Monoclinic Zn2CdAl3Bi3Te3 from first principles

This crystal was derived from CdAlBiTe (R3m; itself a constructed crystal) by replacing 66.7% of the Cd by Zn in an ordered pattern.

Method
r2SCAN: meta-GGA DFT, gave the structure
HSE06: hybrid DFT, relaxed for itself
PBEsol: plane-wave DFT, relaxed for itself

Computing times, on virtual CPUs of a shared Intel Xeon server
Method | k-points | One run
r2SCAN | 4×4×4 | 3.7 min on 2 CPUs
PBEsol | 4×4×4 | 4.5 min on 2 CPUs
HSE06 | 2×2×2 | 3.5 min on 1 CPU
One run is the wall time to compute the 12-atom cell from scratch, at fixed geometry with those k-points, plus any analysis of its bands, orbitals and charges, which differs between methods. Semilocal runs correct the energies, forces and stresses of HSE06 for a coarse k-mesh, and a single run's time leaves them out.

Spin-orbit coupling is left out of the properties listed below, though the crystal holds Bi and Te. The HSE06 k-mesh is coarse, which can put its gap about 0.05 eV off.

Structure
data_Zn2CdAl3Bi3Te3
_symmetry_space_group_name_H-M 'Cm'
_symmetry_Int_Tables_number 8
_cell_length_a 7.73
_cell_length_b 13.395
_cell_length_c 7.724
_cell_angle_alpha 90
_cell_angle_beta 109.46
_cell_angle_gamma 90
loop_
_atom_site_label
_atom_site_fract_x
_atom_site_fract_y
_atom_site_fract_z
Al1 0.1655 0.3304 0.4985
Al2 0.1662 0 0.4986
Zn1 0.1653 0.166 0.9949
Cd1 0.6676 0 0.9997
Te1 0.2959 0.3247 0.8659
Te2 0.275 0 0.8653
Bi1 0.2895 0.1656 0.3672
Bi2 0.794 0 0.389

Properties
Property | Method and value
Band gap (eV) | r2SCAN gives 0.61, HSE06 gives 0.85, PBEsol gives 0.17
Formation energy (eV/atom) | r2SCAN gives −0.276, HSE06 gives −0.314, PBEsol gives −0.137
Volume per atom (Å³) | r2SCAN gives 31.43, HSE06 gives 31.50, PBEsol gives 30.89
Harmonic-mean electron mass (m_e) | r2SCAN gives 0.041, HSE06 gives 0.049

In r2SCAN the gap is direct in this ordered cell; the valence edge is mainly Bi p.

Stability
At 0 K, r2SCAN finds no imaginary vibration at the zone centre.